Relaxed structures: In0.8125Al0.125Ga0.0625As/AlAs0.25Sb0.75 on In0.875Al0.125As(001)

Each layer is strained to the substrate's lattice, and an alloy is one quasirandom cell.

Bulk AlAs0.25Sb0.75, strained in its (001) plane (16 Al, 4 As and 12 Sb atoms), relaxed in r2SCAN+rVV10:
32
Lattice="8.5334 0 0 0 8.5334 0 0 0 12.082" pbc="T T T"
Al 4.259 4.139 0.695
Al 0.006 4.152 0.669
Al 0.097 0.11 0.76
Al 4.162 0.124 0.782
As 2.112 0.068 2.232
Sb 6.412 0.055 2.231
Sb 2.117 4.227 2.245
Sb 6.416 4.209 2.236
Al 2.124 6.519 3.63
Al 6.403 6.404 3.72
Al 2.036 2.042 3.764
Al 6.511 2.126 3.861
Sb 4.25 2.118 5.248
As 0.029 2.114 5.255
Sb 0.021 6.415 5.261
Sb 4.241 6.418 5.253
Al 0.002 0.119 6.731
Al 0.018 4.143 6.709
Al 4.267 0.02 6.825
Al 4.252 4.248 6.8
Sb 2.111 0.058 8.337
Sb 6.425 0.056 8.337
Sb 2.111 4.204 8.337
Sb 6.423 4.207 8.336
Al 2.116 6.398 9.793
Al 6.416 6.412 9.819
Al 2.133 2.129 9.992
Al 6.399 2.113 10.011
As 0.017 2.108 11.352
As 4.248 2.109 11.356
Sb 0.016 6.419 11.369
Sb 4.249 6.418 11.365

A superlattice of the two layers (28 Al, 30 As, 1 Ga, 19 In and 18 Sb atoms), relaxed in r2SCAN:
96
Lattice="8.5334 0 0 0 8.5334 0 0 0 36.0264" pbc="T T T"
In 0.012 4.22 0.635
In 8.512 0.046 0.685
Al 4.259 4.289 0.759
In 4.292 8.505 0.768
As 2.205 4.248 2.131
As 2.111 0.023 2.216
As 6.335 4.363 2.155
As 6.427 8.443 2.292
In 2.146 2.153 3.741
In 6.389 2.164 3.675
In 2.12 6.384 3.671
Al 6.408 6.375 3.651
As 4.372 6.395 5.074
As 8.423 6.382 5.099
As 4.295 2.135 5.246
As 8.506 2.142 5.231
In 4.308 4.319 6.698
In 8.491 4.306 6.713
In 4.308 8.478 6.699
In 8.488 8.487 6.715
As 2.138 4.278 8.175
As 2.145 8.522 8.202
As 6.395 4.367 8.295
As 6.382 8.427 8.322
In 6.38 2.146 9.732
In 2.159 2.153 9.733
In 2.154 6.382 9.729
Ga 6.379 6.378 9.73
As 8.429 6.393 11.111
As 8.523 2.135 11.236
As 4.371 6.297 11.198
As 4.286 2.238 11.32
Al 4.317 4.306 12.698
In 8.477 4.309 12.712
In 4.308 8.496 12.681
In 8.484 8.487 12.695
As 2.238 4.305 14.047
As 2.136 8.507 14.14
As 6.287 4.375 14.238
As 6.388 8.426 14.286
In 2.155 2.163 15.583
In 6.375 2.131 15.681
In 2.167 6.379 15.661
Al 6.366 6.406 15.706
As 8.454 6.405 17.087
As 0.033 2.133 17.155
As 4.228 2.118 17.212
As 4.345 6.419 17.186
Al 8.525 4.287 18.406
Al 4.178 0.009 18.548
Al 4.271 4.262 18.472
Al 0.078 8.519 18.463
As 2.096 0.002 19.949
Sb 6.427 0.017 19.985
Sb 6.426 4.246 20.003
Sb 2.104 4.28 19.981
Al 2.03 2.034 21.44
Al 2.117 6.519 21.418
Al 6.408 6.406 21.517
Al 6.519 2.123 21.575
As 0.039 2.112 22.971
Sb 4.242 2.115 22.952
Sb 0.024 6.414 23.045
Sb 4.238 6.419 23.026
Al 0.006 0.133 24.475
Al 0.023 4.128 24.455
Al 4.249 4.231 24.541
Al 4.265 0.036 24.565
Sb 2.111 0.063 26.081
Sb 6.426 0.065 26.076
Sb 2.111 4.198 26.087
Sb 6.424 4.202 26.078
Al 2.114 6.401 27.537
Al 6.421 6.416 27.56
Al 2.13 2.126 27.741
Al 6.403 2.113 27.756
As 0.017 2.1 29.104
As 4.249 2.107 29.087
Sb 0.018 6.427 29.126
Sb 4.251 6.42 29.105
Al 0.011 4.146 30.494
Al 4.258 4.132 30.506
Al 0.096 0.117 30.619
Al 4.165 0.133 30.6
Sb 6.411 4.194 32.045
As 2.137 0.091 32.076
Sb 6.389 0.069 32.076
Sb 2.125 4.211 32.065
Al 2.158 6.515 33.423
Al 6.367 6.388 33.519
Al 2.058 2.056 33.644
Al 6.496 2.142 33.715
Sb 0.023 6.425 34.966
As 0.018 2.109 35.071
Sb 4.233 6.326 35.076
Sb 4.269 2.205 35.163
